Relaxed point defects in YOF (Pnma)

Each is one defect in a periodic cell, named by the atoms that it adds and removes. Nearby atoms may have rearranged, and its site needn't be the most stable one. Unless it was free, the lattice is the bulk crystal's, which may come from another functional.

One interstitial Na atom (F24NaO24Y24, charge +1), loosely relaxed in r2SCAN:
73
Lattice="6.0544 3.6714 6.6424 6.0544 -3.6714 -6.6424 0 7.3428 -6.6424" pbc="T T T"
F 6.109 2.731 -11.038
Y 4.426 4.559 -10.605
O 8.185 4.493 -10.516
Y 7.647 2.685 -9.292
F 5.92 1.011 -8.897
F 5.996 4.497 -8.895
F 8.952 4.697 -7.786
F 2.817 4.606 -7.742
Y 10.794 6.444 -7.36
Y 4.753 2.739 -7.295
Y 4.756 6.478 -7.286
O 6.884 -0.931 -7.243
O 0.924 6.458 -7.204
O 6.969 6.483 -7.231
O 7.042 2.727 -7.129
O 5.187 4.605 -6.164
O 5.155 0.908 -6.078
Y 7.383 0.848 -5.971
Y 1.295 4.595 -6.018
Y 7.406 4.63 -6.028
F 3.207 2.823 -5.576
F 9.24 6.369 -5.612
F 3.282 6.36 -5.491
F 9.284 2.792 -5.447
F 6.287 -0.938 -4.394
F 6.073 2.776 -4.375
F 6.042 6.338 -4.26
Y 4.313 4.521 -4.067
Y 4.344 0.924 -3.997
Y 10.381 4.692 -4.019
O 2.045 4.574 -3.913
O 8.109 4.657 -3.886
O 8.255 8.184 -3.873
O 2.12 0.96 -3.827
O 8.131 0.965 -3.815
Y 10.308 1.247 -3.834
Y 4.314 7.899 -3.849
O 4.012 -0.934 -2.783
O 3.84 2.756 -2.835
Y 7.835 -0.973 -2.685
Y 1.616 2.774 -2.679
Y 7.626 2.846 -2.69
O 9.873 2.944 -2.67
O 9.995 6.436 -2.741
O 3.848 6.253 -2.637
Y 7.762 6.45 -2.608
F 5.971 8.242 -2.302
F 5.782 1.054 -2.203
F 5.817 4.444 -2.216
F 9.06 0.841 -1.097
F 2.975 0.864 -1.042
F 2.9 4.474 -1.012
F 8.927 4.723 -0.996
Y 4.693 2.74 -0.862
O 6.983 2.751 -0.579
Y 10.732 2.762 -0.615
Y 4.688 6.349 -0.567
O 6.894 6.386 -0.502
O 5.13 8.269 0.49
Y 1.327 0.947 0.643
O 5.174 0.947 0.638
Y 7.47 0.95 0.65
O 11.194 0.916 0.561
O 5.117 4.523 0.658
Y 7.41 4.549 0.686
F 2.928 2.711 0.9
F 9.213 2.791 1.075
Na 4.823 2.733 1.724
F 6.743 2.721 2.094
F 6.011 6.485 2.332
O 4.023 2.733 3.709
Y 7.861 2.707 4.007
F 5.816 4.643 4.395

One interstitial Na atom (F24NaO24Y24, charge -1), loosely relaxed in r2SCAN:
73
Lattice="6.0544 3.6714 6.6424 6.0544 -3.6714 -6.6424 0 7.3428 -6.6424" pbc="T T T"
F 6.075 2.604 -11.082
Y 4.485 4.489 -10.721
O 8.077 4.419 -10.614
Y 7.662 2.681 -9.321
F 6.007 4.434 -8.958
F 5.914 0.94 -8.927
F 8.826 4.589 -7.865
F 2.839 4.452 -7.783
Y 10.848 6.366 -7.486
Y 4.725 2.727 -7.343
Y 4.765 6.504 -7.33
O 6.962 6.463 -7.278
O 7.043 -0.889 -7.214
O 7.001 2.7 -7.176
O 1.006 6.36 -7.184
O 5.164 4.599 -6.224
O 5.199 0.92 -6.089
Y 7.382 4.624 -6.097
Y 7.426 0.864 -5.993
Y 1.282 4.506 -6.035
F 9.29 6.359 -5.718
F 3.22 2.778 -5.564
F 9.259 2.693 -5.528
F 3.323 6.398 -5.549
F 6.268 -0.988 -4.503
F 6.064 2.816 -4.438
F 6.03 6.33 -4.341
Y 4.355 4.551 -4.078
Y 10.364 4.628 -4.102
Y 4.39 0.922 -3.999
O 8.086 4.663 -3.986
Y 4.244 7.96 -3.979
O 2.127 4.603 -3.937
O 8.359 8.086 -3.948
O 2.195 0.933 -3.826
O 8.044 0.931 -3.837
Y 10.234 1.104 -3.819
O 4.129 -0.996 -2.852
O 3.932 2.775 -2.809
Y 7.582 2.837 -2.753
O 9.737 2.95 -2.801
O 10.018 6.368 -2.809
Y 7.708 -1.045 -2.748
Y 1.692 2.802 -2.732
O 3.85 6.283 -2.701
Y 7.757 6.422 -2.677
F 5.855 4.535 -2.253
F 5.927 8.109 -2.34
F 5.817 1.008 -2.221
F 9.165 0.872 -1.201
F 3.044 0.871 -1.08
F 3.013 4.522 -0.978
F 9.059 4.685 -0.979
Y 4.704 2.732 -0.734
O 7.006 2.773 -0.656
Y 10.792 2.818 -0.715
Y 4.74 6.273 -0.636
O 6.939 6.322 -0.573
O 11.269 0.877 0.412
O 5.088 8.211 0.373
Y 1.376 0.909 0.543
O 5.198 0.966 0.582
Y 7.562 0.994 0.61
O 5.16 4.482 0.731
Y 7.506 4.495 0.698
F 3.105 2.676 0.993
F 9.324 2.725 1.013
Na 5.557 2.717 1.994
F 6.216 6.631 2.097
O 3.78 2.613 3.631
Y 7.93 2.589 3.857
F 5.92 3.421 3.967
F 5.762 5.555 4.223

One interstitial Na atom (F24NaO24Y24, atomic moments summing to 0.9 μB), loosely relaxed in r2SCAN:
73
Lattice="6.0544 3.6714 6.6424 6.0544 -3.6714 -6.6424 0 7.3428 -6.6424" pbc="T T T"
F 6.084 2.768 -10.94
Y 4.229 4.499 -10.531
Y 7.782 2.755 -9.302
F 5.855 0.939 -8.847
F 5.856 4.537 -8.808
F 2.917 4.68 -7.761
F 9.066 4.581 -7.704
Y 4.912 6.263 -7.383
Y 4.774 2.744 -7.31
Y 10.794 6.377 -7.271
O 7.047 2.707 -7.211
O 7.071 6.376 -7.194
O 6.82 -0.947 -7.125
O 0.953 6.578 -7.012
O 5.07 0.954 -6.094
O 5.316 4.514 -6.091
Y 7.368 0.888 -5.969
Y 7.517 4.52 -5.982
Y 1.413 4.61 -5.985
Y 6.73 -2.598 -5.574
F 9.27 2.826 -5.582
F 3.167 2.897 -5.638
F 3.362 6.065 -5.581
F 9.209 6.267 -5.525
F 6.299 -0.618 -4.403
F 6.276 2.605 -4.413
F 6.115 6.454 -4.322
Y 4.373 0.943 -3.954
Y 4.392 4.625 -4.025
Y 10.421 4.574 -3.974
O 8.294 0.923 -3.916
O 2.129 0.958 -3.902
O 2.215 8.258 -3.891
Y 4.525 8.294 -3.855
O 8.039 8.276 -3.859
O 8.148 4.543 -3.849
O 2.088 4.605 -3.825
O 4.009 2.825 -2.857
O 3.957 -0.926 -2.797
O 10.002 2.744 -2.791
Y 7.846 -0.849 -2.671
Y 7.748 2.705 -2.67
O 3.967 6.436 -2.731
Y 7.706 6.371 -2.661
O 9.908 6.359 -2.712
Y 1.698 2.748 -2.596
F 5.94 4.612 -2.265
F 5.976 0.874 -2.246
F 5.942 8.374 -2.101
F 2.941 1.088 -1.422
F 8.736 0.965 -1.238
F 2.867 4.436 -1.057
F 8.906 4.528 -1.092
Y 4.739 2.817 -0.722
Y 10.645 2.838 -0.686
O 6.91 2.766 -0.558
O 6.995 6.442 -0.55
Y 4.762 6.454 -0.627
Na 2.994 0.649 0.518
O 5.13 0.848 0.515
O 10.736 0.934 0.477
O 5.171 4.623 0.526
Y 7.402 0.944 0.628
O 5.229 8.261 0.591
Y 7.415 4.595 0.654
F 9.043 2.841 1.007
F 3.269 2.766 1.053
F 6.148 2.764 2.282
F 6.176 6.407 2.319
Y 4.448 4.597 2.651
O 3.985 2.772 3.908
Y 7.762 2.834 4.045
F 5.998 4.526 4.363
